Relaxed point defects in Ca2WO5 (P21/c)

Each is one defect in a periodic cell, named by the atoms that it adds and removes. Nearby atoms may have rearranged, and its site needn't be the most stable one. Unless it was free, the lattice is the bulk crystal's, which may come from another functional.

One W vacancy (Ca32O80W15, charge -4), loosely relaxed in HSE06:
127
Lattice="-3.811 0 -10.4533 7.4351 -10.5699 0.0016 -7.4351 -10.5699 -0.0016" pbc="T T T"
O -5.482 -11.375 -10.385
O -1.863 -9.842 -10.444
O -9.521 -9.627 -10.443
O -5.607 -5.861 -10.421
W -3.693 -5.206 -10.438
O -1.896 -4.484 -10.449
Ca -7.411 -10.362 -10.176
O -6.951 -14.125 -9.863
O 0.488 -14.15 -9.78
O 0.432 -8.864 -9.715
O -4.343 -19.685 -9.262
O -4.169 -14.402 -9.284
O -4.13 -9.179 -9.299
O -4.08 -3.792 -9.21
Ca -1.615 -13.142 -9.13
Ca -1.741 -7.841 -9.133
Ca -1.716 -18.314 -9.012
O -3.559 -16.886 -8.958
O -3.254 -11.626 -8.988
Ca -1.796 -2.547 -8.951
O -3.469 -6.315 -8.924
O -3.503 -0.984 -8.933
O -0.276 -5.984 -8.751
O -0.334 -16.435 -8.719
O -0.196 -11.345 -8.715
O -7.306 -8.812 -8.696
Ca 1.845 -12.731 -8.557
Ca -5.589 -7.565 -8.596
Ca -5.686 -12.774 -8.504
Ca 1.786 -7.432 -8.511
O -7.659 -11.738 -8.432
Ca -3.638 -10.164 -7.287
Ca -3.754 -15.413 -7.199
Ca 3.573 -10.104 -7.173
Ca -3.84 -4.881 -7.167
O -1.696 -14.056 -7.001
O -1.716 -8.697 -7.002
O -1.972 -19.274 -6.907
Ca -7.625 -10.215 -6.919
O -1.807 -3.499 -6.917
O 1.511 -14.252 -6.776
O -6.016 -14.313 -6.738
O 1.516 -8.946 -6.742
Ca -0.184 -15.813 -6.563
Ca -0.231 -10.45 -6.609
O -5.598 -9.05 -6.648
Ca -0.35 -5.24 -6.565
O -5.201 -17.037 -6.376
O -5.047 -11.86 -6.387
O 2.173 -11.771 -6.417
O -5.385 -6.46 -6.443
O -2.361 -11.616 -6.06
O -2.427 -16.834 -5.967
O -2.463 -6.317 -6.016
O -2.521 -1.029 -5.934
O -0.081 -17.86 -5.265
W -5.527 -13.263 -5.269
W -1.761 -13.205 -5.281
O -7.471 -12.526 -5.337
O -0.006 -12.526 -5.287
O -0.051 -7.199 -5.256
W -2.009 -18.489 -5.19
O -3.714 -13.896 -5.232
W 1.938 -13.233 -5.25
W -5.675 -7.888 -5.218
W -1.976 -7.934 -5.167
W 1.728 -7.857 -5.204
O -3.742 -3.336 -5.196
W -1.78 -2.568 -5.245
O -3.731 -8.592 -5.076
O 3.629 -8.553 -5.093
O -1.311 -9.558 -4.561
O -1.323 -14.833 -4.506
O -1.416 -20.074 -4.444
O -1.353 -4.226 -4.444
O 1.403 -14.607 -4.079
Ca -3.599 -10.771 -4.096
O 1.43 -9.322 -4.073
O -5.909 -14.644 -4.017
O -6.112 -9.252 -4.039
Ca -3.602 -15.876 -3.874
Ca 3.899 -10.615 -3.853
Ca -3.453 -5.326 -3.85
O -5.483 -12.104 -3.798
O 2.145 -12.111 -3.746
O -5.215 -6.816 -3.731
O 2.094 -6.819 -3.677
O -2.029 -12.4 -3.575
O -1.984 -7.065 -3.551
O -2.094 -17.611 -3.461
O -2.054 -1.812 -3.481
Ca -0.026 -16.268 -3.272
Ca 0.022 -10.964 -3.294
Ca -7.472 -10.944 -3.289
Ca -0.022 -5.7 -3.203
Ca 1.855 -13.601 -1.972
Ca -5.582 -13.504 -1.966
O -3.945 -10.432 -1.97
Ca 1.851 -8.362 -1.93
Ca -5.571 -8.342 -1.929
O -3.555 -14.955 -1.801
O 3.928 -9.695 -1.773
O -3.545 -4.444 -1.765
O -0.371 -20.019 -1.563
O -0.354 -14.761 -1.545
O -4.044 -11.825 -1.462
O -0.136 -9.519 -1.536
O -0.34 -4.162 -1.488
Ca -2.036 -13.147 -1.402
Ca -2.057 -18.515 -1.338
O 0.425 -12.023 -1.276
Ca -2.068 -2.628 -1.329
O 0.385 -17.235 -1.195
O 0.58 -6.588 -1.104
O 0.387 -1.353 -1.15
O 3.2 -12.125 -0.794
O 3.23 -6.818 -0.822
O -4.259 -6.881 -0.659
W -3.632 -15.793 -0.059
O 1.88 -15.119 -0.051
W -0.012 -10.612 -0.051
W 0.084 -20.994 -0.003
O -1.854 -16.473 -0.044
W 0.111 -15.764 -0.026
O 5.564 -11.187 -0.045
W 3.748 -10.516 -0.009
W -3.566 -5.304 -0.026

One W vacancy (Ca32O80W15, charge -6), loosely relaxed in HSE06:
127
Lattice="-3.811 0 -10.4533 7.4351 -10.5699 0.0016 -7.4351 -10.5699 -0.0016" pbc="T T T"
O -5.658 -16.602 -10.417
O -5.584 -11.264 -10.371
O 1.696 -11.237 -10.442
W -3.929 -10.638 -10.431
W -0.106 -5.312 -10.442
O -1.935 -4.644 -10.439
O 0.454 -14.163 -9.744
O 0.448 -8.948 -9.685
O -6.918 -14.354 -9.648
O -6.943 -8.583 -9.575
O -4.251 -19.735 -9.255
Ca -8.875 -12.808 -9.291
O -4.245 -3.883 -9.291
O -4.179 -14.467 -9.233
O -3.971 -9.143 -9.238
Ca -8.916 -7.996 -9.19
Ca -1.715 -13.143 -9.111
Ca -1.747 -7.932 -9.13
O -3.432 -16.947 -8.964
O -3.515 -1.074 -8.957
O -3.41 -11.665 -8.904
O -3.453 -6.339 -8.931
O -0.373 -16.491 -8.736
O -0.274 -11.387 -8.679
O -0.265 -6.17 -8.684
Ca 1.817 -12.726 -8.555
Ca -5.497 -7.548 -8.553
Ca -5.646 -12.731 -8.461
Ca 1.818 -7.515 -8.529
O -7.501 -11.776 -8.094
Ca -3.773 -15.448 -7.203
Ca 3.657 -10.153 -7.213
Ca -3.695 -10.149 -7.207
Ca -3.804 -4.843 -7.208
O -1.738 -14.057 -6.976
O -1.692 -8.714 -6.961
O -1.725 -19.282 -6.934
O -1.8 -3.479 -6.945
O 1.463 -14.243 -6.757
O -5.744 -8.999 -6.765
O -5.985 -14.302 -6.679
O 1.52 -9.009 -6.739
Ca -0.23 -15.803 -6.588
Ca -0.245 -10.491 -6.584
Ca -7.564 -10.441 -6.566
Ca -0.315 -5.245 -6.624
O -5.38 -6.424 -6.452
O 2.213 -11.783 -6.385
O 2.19 -6.505 -6.404
O -5.044 -11.832 -6.264
O -2.342 -11.616 -6.046
O -2.455 -6.311 -5.993
O -2.509 -16.863 -5.933
O -2.479 -1.02 -5.926
O -0.103 -17.807 -5.269
W -5.712 -7.877 -5.264
W -1.802 -2.616 -5.278
W -2.001 -18.512 -5.221
O -3.708 -13.902 -5.187
W -5.532 -13.262 -5.193
W -1.809 -13.197 -5.234
W 1.908 -13.239 -5.228
O -7.471 -12.56 -5.24
O -0.021 -12.526 -5.238
O -3.774 -8.578 -5.217
O 3.646 -8.613 -5.216
W -2.007 -7.952 -5.177
W 1.717 -7.9 -5.226
O -0.054 -7.223 -5.238
O -3.756 -3.345 -5.217
O -1.301 -14.845 -4.522
O -1.331 -9.549 -4.53
O -1.354 -4.258 -4.463
O -1.469 -20.093 -4.41
O -6.202 -9.307 -4.193
O 1.436 -14.633 -4.051
O 1.413 -9.356 -4.069
O -5.865 -14.714 -4.004
Ca -3.58 -15.905 -3.867
Ca -3.681 -10.697 -3.891
Ca 3.87 -10.647 -3.87
O -5.26 -6.837 -3.778
Ca -3.495 -5.324 -3.831
O -5.502 -12.14 -3.692
O 2.105 -12.129 -3.715
O 2.162 -6.896 -3.697
O -2.072 -17.652 -3.479
O -2.086 -12.427 -3.522
O -2.01 -7.09 -3.511
O -2.118 -1.855 -3.495
Ca -0.037 -16.261 -3.252
Ca -7.55 -10.989 -3.25
Ca -0.032 -10.985 -3.24
Ca -0.006 -5.725 -3.249
O -3.744 -9.363 -2.363
Ca -5.6 -8.408 -1.996
Ca -5.75 -13.591 -1.903
Ca 1.807 -13.624 -1.925
Ca 1.808 -8.412 -1.899
O 3.899 -9.751 -1.775
O -3.546 -4.399 -1.771
O -3.436 -15.218 -1.719
O -0.4 -20.044 -1.551
O -0.376 -14.761 -1.491
O -0.295 -9.494 -1.499
O -0.358 -4.23 -1.525
Ca -2.095 -18.565 -1.344
Ca -2.33 -13.143 -1.267
Ca -2.064 -2.636 -1.326
O 0.368 -17.241 -1.222
O 0.441 -11.973 -1.201
Ca -2.371 -8.331 -1.165
O 0.435 -6.685 -1.165
O 0.16 -1.425 -1.218
O -4.303 -12.556 -0.882
O 3.177 -12.19 -0.769
O -4.328 -6.785 -0.808
O 3.171 -6.975 -0.71
O -5.663 -9.874 -0.087
W -0.002 -15.855 -0.001
W 3.726 -15.825 -0.011
O 1.847 -15.106 -0.037
W 3.718 -10.569 0
W -7.317 -10.5 -0.025
O 1.928 -9.902 -0.012
O -1.877 -5.924 -0.016
W -0.002 -5.285 -0.001

One W vacancy (Ca32O80W15, charge -5, atomic moments summing to 0.8 μB), loosely relaxed in HSE06:
127
Lattice="-3.811 0 -10.4533 7.4351 -10.5699 0.0016 -7.4351 -10.5699 -0.0016" pbc="T T T"
W -3.896 -15.889 -10.45
O -5.676 -16.565 -10.435
O -5.619 -11.198 -10.393
W -3.948 -10.611 -10.445
W -3.931 -5.321 -10.449
O -1.952 -4.582 -10.422
O 0.461 -14.174 -9.756
O -6.921 -14.278 -9.708
O 0.438 -8.93 -9.701
O -6.973 -8.601 -9.556
O -4.208 -19.72 -9.263
O -4.179 -14.455 -9.263
O -3.997 -9.128 -9.257
O -4.226 -3.885 -9.279
Ca -8.95 -8.013 -9.179
Ca -1.722 -13.125 -9.107
Ca -8.999 -12.899 -9.062
Ca -1.75 -7.918 -9.143
O -3.433 -16.936 -8.966
O -3.43 -11.656 -8.934
O -3.442 -6.334 -8.938
O -3.543 -1.078 -8.932
O -0.363 -16.508 -8.746
O -0.268 -11.378 -8.69
O -0.273 -6.103 -8.717
Ca 1.805 -12.734 -8.552
Ca -5.682 -12.707 -8.468
Ca -5.53 -7.537 -8.548
Ca 1.814 -7.523 -8.536
O -7.552 -11.784 -8.074
Ca -3.772 -15.439 -7.203
Ca 3.643 -10.15 -7.201
Ca -3.702 -10.14 -7.225
Ca -3.793 -4.856 -7.2
O -1.736 -14.055 -6.975
O -1.698 -8.704 -6.984
O -1.726 -19.28 -6.928
O -1.783 -3.486 -6.927
O 1.46 -14.247 -6.751
O -5.744 -8.994 -6.77
O -5.976 -14.289 -6.682
O 1.528 -9.002 -6.743
Ca -0.235 -15.808 -6.592
Ca -0.245 -10.477 -6.6
Ca -7.567 -10.423 -6.552
Ca -0.294 -5.246 -6.609
O 2.202 -11.787 -6.39
O 2.179 -6.5 -6.434
O -5.362 -6.426 -6.449
O -5.068 -11.812 -6.243
O -2.364 -11.621 -6.047
O -2.437 -6.307 -5.995
O -2.499 -16.861 -5.935
O -2.486 -1.033 -5.919
O -0.095 -17.804 -5.271
W -5.725 -7.874 -5.269
W -2.014 -18.515 -5.218
O -3.71 -13.913 -5.187
W -5.502 -13.272 -5.188
W -1.775 -13.188 -5.242
W 1.937 -13.247 -5.232
O -7.463 -12.549 -5.214
O -0.022 -12.515 -5.248
O -3.769 -8.584 -5.223
O 3.65 -8.611 -5.214
W -2.016 -7.954 -5.188
W 1.709 -7.88 -5.232
O -0.053 -7.215 -5.234
O -3.748 -3.351 -5.212
W -1.779 -2.607 -5.245
O -1.318 -9.551 -4.559
O -1.31 -14.841 -4.51
O -1.454 -20.09 -4.408
O -1.366 -4.256 -4.442
O -6.189 -9.319 -4.201
O 1.434 -14.628 -4.052
O 1.428 -9.332 -4.069
O -5.913 -14.709 -4.001
Ca -3.663 -10.698 -3.973
Ca 3.874 -10.647 -3.87
Ca -3.541 -15.891 -3.842
O -5.256 -6.854 -3.773
Ca -3.498 -5.337 -3.826
O -5.443 -12.177 -3.654
O 2.101 -12.123 -3.723
O 2.18 -6.871 -3.722
O -2.056 -17.649 -3.475
O -2.085 -12.429 -3.522
O -2.024 -7.116 -3.512
O -2.11 -1.851 -3.481
Ca -0.008 -16.271 -3.264
Ca -0.014 -10.958 -3.265
Ca -7.518 -10.998 -3.246
Ca -0.02 -5.74 -3.241
O -3.775 -9.492 -2.327
Ca -5.594 -8.429 -2.01
Ca -5.748 -13.654 -1.91
Ca 1.785 -13.61 -1.938
Ca 1.834 -8.391 -1.914
O 3.905 -9.743 -1.781
O -3.546 -4.402 -1.776
O -3.488 -15.072 -1.73
O -0.373 -20.057 -1.54
O -0.356 -14.772 -1.515
O -0.272 -9.474 -1.516
O -0.336 -4.222 -1.524
Ca -2.079 -18.567 -1.351
Ca -2.068 -13.158 -1.304
Ca -2.07 -2.654 -1.32
O 0.374 -17.25 -1.212
O 0.333 -12.007 -1.23
O 0.482 -6.662 -1.152
O 0.232 -1.444 -1.203
Ca -2.412 -8.409 -1.148
O 3.152 -12.181 -0.771
O 3.22 -6.896 -0.78
O -4.313 -6.798 -0.823
O -4.224 -12.54 -0.74
O -5.625 -9.941 -0.075
W 3.618 -15.799 -0.019
O 1.836 -15.097 -0.033
O 5.511 -11.236 -0.014
W 3.72 -10.567 -0.013
W -7.297 -10.514 -0.017
O 1.923 -9.898 -0.025
O -1.89 -5.939 -0.023
W 3.612 -5.24 -0.002

One W vacancy (Ca32O80W15, charge +4, atomic moments summing to 1.8 μB), loosely relaxed in HSE06:
127
Lattice="-3.811 0 -10.4533 7.4351 -10.5699 0.0016 -7.4351 -10.5699 -0.0016" pbc="T T T"
W -0.123 -15.92 -10.39
O -1.941 -15.276 -10.387
W 3.581 -10.679 -10.35
O -1.967 -9.836 -10.384
O -5.655 -5.95 -10.412
O -7.113 -14.022 -9.923
O -8.333 -11.089 -9.901
O -9.24 -10.029 -9.95
O 0.426 -14.301 -9.693
O 0.486 -8.967 -9.702
O -4.577 -9.129 -9.536
O -4.024 -19.72 -9.272
O -4.164 -14.39 -9.319
O -4.149 -3.867 -9.255
Ca -1.86 -13.128 -9.096
Ca -1.607 -7.737 -9.112
Ca -1.979 -2.685 -9.111
O -3.67 -11.547 -9.02
Ca -1.859 -18.372 -8.929
O -3.572 -16.912 -8.91
O -3.463 -6.376 -8.938
O -0.212 -5.933 -8.755
O -3.645 -1.131 -8.797
O -0.287 -11.378 -8.738
O -0.23 -16.713 -8.624
Ca -5.696 -12.806 -8.576
O -7.864 -11.323 -8.643
Ca 1.734 -12.846 -8.459
Ca 1.851 -7.492 -8.498
Ca -5.571 -7.335 -8.413
Ca -3.796 -15.417 -7.176
Ca -3.894 -10.119 -7.227
Ca 3.591 -10.139 -7.122
Ca -3.75 -4.838 -7.141
O -1.77 -14.01 -6.989
O -1.748 -8.583 -6.987
O -1.716 -3.43 -6.961
O -1.671 -19.344 -6.901
O -5.923 -14.245 -6.828
O 1.534 -8.976 -6.762
O -5.916 -8.921 -6.773
O 1.475 -14.319 -6.726
Ca -0.234 -10.465 -6.628
Ca -0.152 -5.218 -6.563
Ca -0.306 -15.775 -6.533
O 2.123 -11.793 -6.381
O -5.364 -11.736 -6.386
Ca -7.616 -10.442 -6.435
O 2.192 -6.485 -6.403
O -5.114 -6.486 -6.284
O -2.4 -16.924 -5.981
O -2.487 -11.563 -6.038
O -2.289 -6.136 -5.896
O -2.506 -1.022 -5.916
W -5.54 -13.254 -5.271
W -1.824 -13.153 -5.271
O -0.065 -12.519 -5.27
W -1.857 -2.574 -5.274
W -1.985 -18.557 -5.184
O -0.03 -17.832 -5.208
O -3.779 -13.877 -5.246
W 1.891 -13.251 -5.232
O -7.519 -12.56 -5.242
O -3.725 -8.58 -5.214
O 3.691 -8.621 -5.182
W -1.952 -7.996 -5.181
W -5.704 -7.885 -5.185
W 1.736 -7.889 -5.222
O -0.047 -7.268 -5.209
O -3.762 -3.301 -5.246
O -1.519 -4.433 -4.558
O -1.409 -14.785 -4.473
O -1.302 -9.547 -4.539
O -1.322 -20.146 -4.416
O 1.305 -4.083 -4.17
O 1.434 -14.655 -4.05
O -5.88 -9.403 -4.069
O 1.503 -9.346 -4.072
Ca -3.628 -10.698 -4.022
Ca -3.503 -15.934 -3.922
Ca -3.656 -5.352 -3.892
Ca 3.86 -10.674 -3.825
O -5.328 -12.218 -3.683
O 2.092 -12.163 -3.691
O 2.151 -6.821 -3.728
O -2.138 -12.365 -3.554
O -5.32 -6.894 -3.628
O -2.04 -17.7 -3.466
O -2.092 -7.14 -3.494
O -2.061 -1.986 -3.468
Ca -0.012 -16.292 -3.278
Ca 0.035 -11 -3.331
Ca -0.058 -5.732 -3.313
Ca -7.35 -11.019 -3.229
Ca -5.676 -13.805 -2.043
Ca 1.772 -13.648 -1.955
Ca 1.892 -8.294 -1.994
Ca -5.548 -8.333 -1.88
O -3.579 -14.996 -1.831
O -3.381 -9.818 -1.813
O 3.912 -9.762 -1.715
O -0.166 -9.438 -1.658
O -3.597 -4.637 -1.7
O -0.236 -14.797 -1.543
Ca -1.951 -13.338 -1.525
O -0.345 -4.193 -1.516
O -0.141 -20.161 -1.434
Ca -1.953 -18.58 -1.358
Ca -1.833 -7.883 -1.343
Ca -2.204 -2.834 -1.343
O 0.214 -11.988 -1.182
O 0.342 -6.702 -1.199
O 0.356 -17.319 -1.134
O -6.668 -12.009 -0.921
O 3.138 -12.173 -0.751
O 3.201 -6.839 -0.762
O -2.912 -10.051 -0.555
O -2.005 -11.111 -0.506
O -4.128 -7.117 -0.533
O -1.874 -16.434 -0.067
W -3.708 -15.783 -0.064
O 5.592 -11.304 -0.07
W 0.044 -10.459 -0.103
W -0.011 -15.858 0
W 3.718 -10.57 0
W -0.009 -5.287 0
O 1.842 -4.618 -0.041

W in place of one Ca atom (Ca31O80W17, charge +4), loosely relaxed in r2SCAN:
128
Lattice="-3.811 0 -10.4533 7.4351 -10.5699 0.0016 -7.4351 -10.5699 -0.0016" pbc="T T T"
W -3.942 -10.591 -10.452
O -5.717 -16.521 -10.436
W -3.933 -15.882 -10.449
O -1.981 -15.188 -10.438
W -7.637 -10.538 -10.447
W -0.21 -10.533 -10.429
O -9.475 -9.877 -10.429
O -1.964 -9.877 -10.409
W -0.204 -5.245 -10.422
O -1.973 -4.598 -10.444
O -7.013 -14.219 -9.69
O 0.426 -14.224 -9.75
O 0.503 -8.951 -9.687
O -7.09 -8.963 -9.595
O -4.21 -9.118 -9.302
O -4.156 -3.808 -9.297
O -4.152 -14.447 -9.235
Ca -1.777 -2.59 -9.17
Ca -1.795 -13.156 -9.088
Ca -1.785 -7.834 -9.107
Ca -1.774 -18.433 -9.019
O 3.217 -9.39 -9.03
O -3.53 -16.987 -8.946
O -3.51 -11.626 -8.939
O -3.513 -6.328 -8.942
O -0.272 -16.666 -8.717
O -7.738 -11.435 -8.739
O -0.258 -11.377 -8.709
O -0.276 -6.104 -8.707
O -3.537 -1.06 -8.686
Ca 1.725 -12.833 -8.553
Ca -5.643 -12.797 -8.513
Ca -5.643 -7.479 -8.509
Ca 1.87 -7.54 -8.475
W 3.646 -10.415 -7.266
O -2.342 -19.854 -7.204
Ca -3.7 -15.481 -7.201
Ca -3.78 -10.124 -7.197
Ca -3.762 -4.844 -7.201
O -1.7 -14.083 -6.991
O -1.672 -8.745 -6.999
O -1.755 -3.355 -6.971
O 1.514 -14.228 -6.757
O -5.982 -14.28 -6.745
Ca -7.695 -10.491 -6.699
O 2.222 -9.186 -6.737
O -5.983 -8.962 -6.714
Ca -0.182 -15.826 -6.581
Ca -0.197 -10.476 -6.575
Ca -0.239 -5.242 -6.62
O 2.327 -11.695 -6.501
O -5.226 -11.77 -6.394
O -5.229 -6.463 -6.374
O 2.264 -6.544 -6.395
O -2.228 -17.182 -6.258
O -2.364 -11.604 -6.069
O -2.662 -0.896 -6.075
O -2.345 -6.281 -6.001
O 0.054 -7.376 -5.364
O -3.724 -13.864 -5.278
W -5.502 -13.236 -5.268
W -1.783 -13.186 -5.283
O -7.517 -12.464 -5.308
O 0.019 -12.519 -5.296
W -1.921 -7.96 -5.258
W 1.897 -13.288 -5.187
O -3.729 -8.577 -5.242
W -5.626 -7.891 -5.199
O -3.733 -3.296 -5.208
W -1.806 -2.626 -5.227
O -0.016 -17.783 -5.12
W 1.876 -7.866 -5.125
W -1.901 -18.411 -4.955
O 3.79 -8.466 -4.846
O -1.219 -20.085 -4.684
O -1.373 -14.874 -4.53
O -1.36 -9.566 -4.496
O -1.354 -4.188 -4.467
O -5.934 -14.679 -4.073
O 1.461 -14.642 -4.067
O 1.433 -9.388 -4.148
O -5.9 -9.342 -3.999
Ca -3.595 -10.632 -3.863
Ca -3.515 -5.369 -3.877
Ca -3.617 -15.732 -3.809
Ca 3.796 -10.609 -3.828
O -5.383 -12.154 -3.706
O 2.098 -12.117 -3.737
O -5.26 -6.821 -3.679
O 2.152 -6.839 -3.654
O -2.083 -1.718 -3.558
O -2.081 -12.428 -3.539
O -1.961 -7.099 -3.529
O -2.031 -17.516 -3.379
Ca -7.386 -10.985 -3.37
Ca -0.034 -11.013 -3.278
Ca -0.001 -5.689 -3.26
Ca 0.04 -16.244 -3.23
Ca -5.617 -13.672 -1.952
Ca 1.802 -13.626 -1.905
Ca 1.774 -8.379 -1.893
Ca -5.567 -8.31 -1.927
O -3.583 -4.475 -1.777
O -3.55 -15.013 -1.727
O -3.542 -9.732 -1.713
O 3.884 -9.723 -1.728
O -0.416 -20.041 -1.509
O -0.324 -14.767 -1.505
O -0.292 -9.492 -1.54
O -0.328 -4.169 -1.544
Ca -2.095 -13.245 -1.353
Ca -2.035 -7.961 -1.358
Ca -2.154 -2.717 -1.389
Ca -2.218 -18.484 -1.258
O 0.355 -17.297 -1.159
O 0.34 -12.004 -1.169
O 0.363 -6.688 -1.19
O 0.445 -1.45 -1
O -4.295 -12.168 -0.781
O 3.194 -12.159 -0.787
O -4.213 -6.92 -0.767
O 3.156 -6.895 -0.758
W 7.312 -10.554 -0.102
W 3.601 -15.836 -0.004
O 5.579 -11.278 -0.018
O -1.92 -11.221 -0.008
O -1.892 -5.941 -0.014
W -0.124 -5.285 -0.01

W in place of one Ca atom (Ca31O80W17, charge +2, atomic moments summing to 1.9 μB), loosely relaxed in r2SCAN:
128
Lattice="-3.811 0 -10.4533 7.4351 -10.5699 0.0016 -7.4351 -10.5699 -0.0016" pbc="T T T"
O -5.666 -16.577 -10.398
W -7.534 -10.631 -10.419
O -5.711 -5.981 -10.418
O -9.436 -9.695 -10.227
O -6.98 -14.201 -9.755
O 0.295 -8.989 -9.668
O 0.343 -14.367 -9.499
O 2.948 -9.21 -9.379
O -7.204 -8.866 -9.447
O -4.25 -9.157 -9.32
O -4.221 -3.844 -9.312
O -2.912 -17.367 -9.183
O -4.114 -14.716 -9.155
Ca -1.77 -13.192 -9.08
Ca -1.79 -7.88 -9.132
Ca -1.768 -2.612 -9.093
W -1.363 -18.359 -9.008
O -3.561 -11.692 -8.969
O -3.484 -1.071 -8.966
O -3.507 -6.35 -8.918
O -7.72 -11.421 -8.697
O -0.288 -11.438 -8.715
O -0.327 -6.078 -8.718
O -0.243 -16.917 -8.492
Ca -5.604 -12.868 -8.514
Ca 1.784 -12.765 -8.505
Ca 1.644 -7.539 -8.494
Ca -5.538 -7.469 -8.424
O -1.662 -19.171 -7.255
Ca -3.847 -10.154 -7.173
Ca 3.616 -10.109 -7.243
Ca -3.777 -4.817 -7.183
Ca -3.772 -15.42 -7.063
O -1.755 -8.731 -6.999
O -1.736 -3.449 -6.982
O -1.737 -14.02 -6.937
O 1.515 -14.267 -6.77
O -5.929 -14.316 -6.745
O -5.904 -8.956 -6.69
O 1.462 -9.024 -6.744
Ca -7.633 -10.489 -6.638
Ca -0.295 -10.519 -6.611
Ca -0.282 -5.206 -6.568
O -5.175 -17.119 -6.465
Ca -0.218 -15.744 -6.511
O -5.312 -11.781 -6.44
O 2.175 -11.752 -6.405
O -5.166 -6.454 -6.295
O -2.349 -16.864 -6.044
O -2.495 -11.574 -5.967
O -2.4 -6.284 -5.995
O -2.462 -0.996 -6.043
O -7.489 -12.516 -5.26
O 3.716 -8.602 -5.316
O -0.04 -7.237 -5.254
W -1.864 -2.582 -5.255
W -1.97 -18.464 -5.2
O -0.041 -17.77 -5.186
O -3.77 -13.876 -5.209
W -5.589 -13.216 -5.233
W -1.878 -13.165 -5.209
W 1.863 -13.208 -5.243
O -0.065 -12.533 -5.248
O -3.745 -8.589 -5.189
W -5.68 -7.869 -5.152
W -1.97 -7.949 -5.247
W 1.743 -7.906 -5.248
O -3.755 -3.281 -5.231
O -1.261 -20.106 -4.727
O -1.318 -9.537 -4.509
O -1.403 -4.218 -4.456
O -1.448 -14.811 -4.406
O -6.038 -14.634 -4.062
O 1.42 -14.642 -4.088
O 1.559 -9.367 -4.057
O -5.905 -9.336 -3.982
Ca -3.546 -5.343 -3.993
Ca 3.804 -10.614 -3.933
Ca -3.601 -15.859 -3.825
Ca -3.584 -10.568 -3.823
O -5.306 -12.132 -3.707
O 2.101 -12.137 -3.696
O 2.139 -6.842 -3.731
O -5.277 -6.83 -3.617
O -2.134 -17.737 -3.508
O -2.106 -12.341 -3.472
O -2.075 -7.112 -3.486
O -2.098 -1.745 -3.526
Ca -0.03 -16.246 -3.297
Ca -7.421 -10.965 -3.338
Ca 0.002 -10.99 -3.317
Ca -0.043 -5.726 -3.297
Ca -5.682 -13.651 -1.96
Ca 1.759 -13.618 -1.965
Ca 1.85 -8.351 -1.967
Ca -5.64 -8.321 -1.859
O -3.437 -4.502 -1.772
O -3.569 -15 -1.742
O 3.907 -9.802 -1.743
O -0.275 -20.082 -1.576
O -3.579 -9.658 -1.604
O -0.328 -9.521 -1.561
O -0.291 -14.778 -1.523
O -0.343 -4.248 -1.538
Ca -1.938 -2.62 -1.453
Ca -2.02 -13.286 -1.402
Ca -2.015 -18.586 -1.304
O 0.188 -17.345 -1.304
Ca -1.954 -7.958 -1.349
O 0.226 -12.04 -1.197
O 0.323 -6.754 -1.159
O 0.265 -1.435 -1.213
O 3.218 -6.895 -0.807
O 3.142 -12.264 -0.726
O -4.448 -12.093 -0.722
O -4.361 -6.958 -0.454
W 0.1 -15.931 -0.078
O 1.921 -15.188 -0.057
W -3.652 -5.216 -0.106
W -3.629 -15.884 -0.003
O 5.549 -11.285 -0.028
O -1.953 -11.198 -0.013
W 0.065 -10.56 -0.03
W 3.772 -10.643 -0.015
W -7.401 -10.525 -0.005
O 1.834 -9.944 -0.034
W 0.073 -5.267 0
O 1.863 -4.624 -0.003
